Relaxed structures from a DFT study of these cases:
- Pd (Fm-3m)
- pseudomorphic Pd on monolayer WSe2

They can include metastable forms and reference structures, such as a clean host or a free molecule. Learned potentials proposed many of the starting structures, and made any amorphous part.

Whole layers (PdSe2W), relaxed in r2SCAN+rVV10:
4
Lattice="3.2994 0 0 1.6497 2.8574 0 0 0 25.3" pbc="T T F"
Se 1.65 0.953 1.933
W 0 0 3.591
Se 1.65 0.953 5.297
Pd 3.299 1.905 7.143

Whole layers (PdSe2W), relaxed in r2SCAN+rVV10:
4
Lattice="3.2994 0 0 1.6497 2.8574 0 0 0 25.3" pbc="T T F"
Se 1.65 0.97 2.034
W 3.299 0.017 3.699
Se 1.65 0.968 5.363
Pd 1.65 0.902 7.728

Whole layers (PdSe2W), relaxed in r2SCAN+rVV10:
4
Lattice="3.2994 0 0 1.6497 2.8574 0 0 0 25.3" pbc="T T F"
Se 1.444 0.834 2.037
W 4.743 2.739 3.693
Se 1.444 0.834 5.388
Pd 4.741 2.737 7.106

Whole layers (PdSe2W), relaxed in PBEsol:
4
Lattice="3.2707 0 0 1.6354 2.8325 0 0 0 25.0799" pbc="T T F"
Se 1.635 0.944 1.936
W 0 0 3.602
Se 1.635 0.944 5.303
Pd 0 0 6.988

Whole layers (PdSe2W), relaxed in rev-vdW-DF2:
4
Lattice="3.3045 0 0 1.6523 2.8618 0 0 0 25.3392" pbc="T T F"
Se 1.652 0.954 1.95
W 0 0 3.624
Se 1.652 0.954 5.335
Pd 0 0 7.095

Whole layers (Pd2Se2W, net moment 0.3 μB), relaxed in r2SCAN+rVV10:
5
Lattice="3.2994 0 0 1.6497 2.8574 0 0 0 25.3" pbc="T T F"
Se 1.65 1.714 1.985
W 3.299 0.762 3.643
Se 1.65 1.714 5.339
Pd 3.299 0.762 7.104
Pd 3.299 2.667 8.914

Whole layers (Pd2Se2W, net moment 0.8 μB), relaxed in r2SCAN+rVV10:
5
Lattice="3.2994 0 0 1.6497 2.8574 0 0 0 25.3" pbc="T T F"
Se 1.559 0.903 1.887
W 4.859 2.808 3.547
Se 1.542 0.894 5.242
Pd 3.83 2.207 7.374
Pd 0.583 0.332 9.156

Whole layers (Pd2Se2W, net moment 1 μB), relaxed in r2SCAN+rVV10:
5
Lattice="3.2994 0 0 1.6497 2.8574 0 0 0 25.3" pbc="T T F"
Se 1.65 0.93 1.987
W 1.65 2.835 3.652
Se 1.65 0.93 5.324
Pd 1.65 0.962 7.849
Pd 3.299 1.913 9.62

Whole layers (Pd2Se2W, net moment 1 μB), relaxed in r2SCAN+rVV10:
5
Lattice="3.2994 0 0 1.6497 2.8574 0 0 0 25.3" pbc="T T F"
Se 1.65 1.127 2.03
W 3.299 0.175 3.695
Se 1.65 1.127 5.367
Pd 1.65 1.142 7.893
Pd 3.299 0.189 9.668

Whole layers (Pd2Se2W, net moment 0.9 μB), relaxed in PBEsol:
5
Lattice="3.2707 0 0 1.6354 2.8325 0 0 0 25.0799" pbc="T T F"
Se 1.635 1.699 1.642
W 3.271 0.755 3.315
Se 1.635 1.699 4.996
Pd 1.635 1.7 7.47
Pd 3.271 2.644 9.269

Whole layers (Pd2Se2W, net moment 0.8 μB), relaxed in rev-vdW-DF2:
5
Lattice="3.3045 0 0 1.6523 2.8618 0 0 0 25.3392" pbc="T T F"
Se 1.652 1.718 1.657
W 3.305 0.764 3.338
Se 1.652 1.718 5.027
Pd 1.652 1.716 7.554
Pd 3.304 2.67 9.375

Whole layers (Pd3Se2W, net moment 0.2 μB), relaxed in r2SCAN+rVV10:
6
Lattice="3.2994 0 0 1.6497 2.8574 0 0 0 25.3" pbc="T T F"
Se 1.65 1.702 1.706
W 3.299 0.75 3.37
Se 1.65 1.702 5.041
Pd 1.65 1.726 7.536
Pd 3.299 2.677 9.335
Pd 3.299 0.773 11.086

Whole layers (Pd3Se2W, net moment 1.1 μB), relaxed in r2SCAN+rVV10:
6
Lattice="3.2994 0 0 1.6497 2.8574 0 0 0 25.3" pbc="T T F"
Se 1.65 1.708 1.713
W 3.299 0.756 3.377
Se 1.65 1.708 5.046
Pd 1.65 1.721 7.5
Pd 3.299 2.672 9.336
Pd 1.65 1.719 11.103

Whole layers (Pd3Se2W, net moment 0.2 μB), relaxed in r2SCAN+rVV10:
6
Lattice="3.2994 0 0 1.6497 2.8574 0 0 0 25.3" pbc="T T F"
Se 1.564 1.665 1.769
W 3.214 0.713 3.433
Se 1.568 1.667 5.105
Pd 2.031 1.934 7.548
Pd 1.989 0.004 9.344
Pd 3.657 0.967 11.094

Whole layers (Pd3Se2W, net moment 1 μB), relaxed in r2SCAN+rVV10:
6
Lattice="3.2994 0 0 1.6497 2.8574 0 0 0 25.3" pbc="T T F"
Se 1.65 0.941 2.019
W 1.65 2.845 3.684
Se 1.65 0.941 5.353
Pd 1.65 0.949 7.814
Pd 1.65 2.852 9.649
Pd 1.65 0.946 11.417

Whole layers (Pd3Se2W), relaxed in r2SCAN+rVV10:
6
Lattice="3.2994 0 0 1.6497 2.8574 0 0 0 25.3" pbc="T T F"
Se 1.65 0.942 2.011
W 1.65 2.847 3.676
Se 1.65 0.942 5.346
Pd 1.65 0.946 7.851
Pd 1.65 2.851 9.65
Pd 3.299 1.899 11.4

Whole layers (Pd3Se2W, net moment 0.1 μB), relaxed in r2SCAN+rVV10:
6
Lattice="3.2994 0 0 1.6497 2.8574 0 0 0 25.3" pbc="T T F"
Se 1.727 0.988 2.075
W 0.077 0.036 3.739
Se 1.727 0.989 5.411
Pd 1.275 0.728 7.862
Pd 4.618 2.658 9.659
Pd 2.949 1.694 11.409

Whole layers (Pd3Se2W, net moment 1 μB), relaxed in r2SCAN+rVV10:
6
Lattice="3.2994 0 0 1.6497 2.8574 0 0 0 25.3" pbc="T T F"
Se 1.65 0.953 1.901
W 0 0 3.56
Se 1.65 0.953 5.256
Pd 0 0 7.15
Pd 3.299 1.905 9.004
Pd 0 0 10.785

Whole layers (Pd3Se2W, net moment 0.5 μB), relaxed in r2SCAN+rVV10:
6
Lattice="3.2994 0 0 1.6497 2.8574 0 0 0 25.3" pbc="T T F"
Se 1.65 0.952 1.875
W 0 0 3.536
Se 1.65 0.952 5.232
Pd 0 0 7.212
Pd 3.299 1.905 9.019
Pd 1.65 0.953 10.783

Whole layers (Pd3Se2W, net moment 0.5 μB), relaxed in r2SCAN+rVV10:
6
Lattice="3.2994 0 0 1.6497 2.8574 0 0 0 25.3" pbc="T T F"
Se 1.883 1.098 1.84
W 0.233 0.146 3.501
Se 1.865 1.087 5.193
Pd 4.47 2.571 7.328
Pd 2.781 1.594 9.128
Pd 1.141 0.647 10.886

Whole layers (Pd3Se2W), relaxed in PBEsol:
6
Lattice="3.2707 0 0 1.6354 2.8325 0 0 0 25.0799" pbc="T T F"
Se 1.635 1.698 1.654
W 3.271 0.753 3.327
Se 1.635 1.698 5.007
Pd 1.635 1.701 7.477
Pd 3.271 2.644 9.291
Pd 3.271 0.756 11.054

Whole layers (Pd3Se2W), relaxed in rev-vdW-DF2:
6
Lattice="3.3045 0 0 1.6523 2.8618 0 0 0 25.3392" pbc="T T F"
Se 1.652 1.715 1.67
W 3.304 0.761 3.351
Se 1.652 1.715 5.038
Pd 1.652 1.718 7.557
Pd 3.305 2.672 9.387
Pd 3.305 0.764 11.17
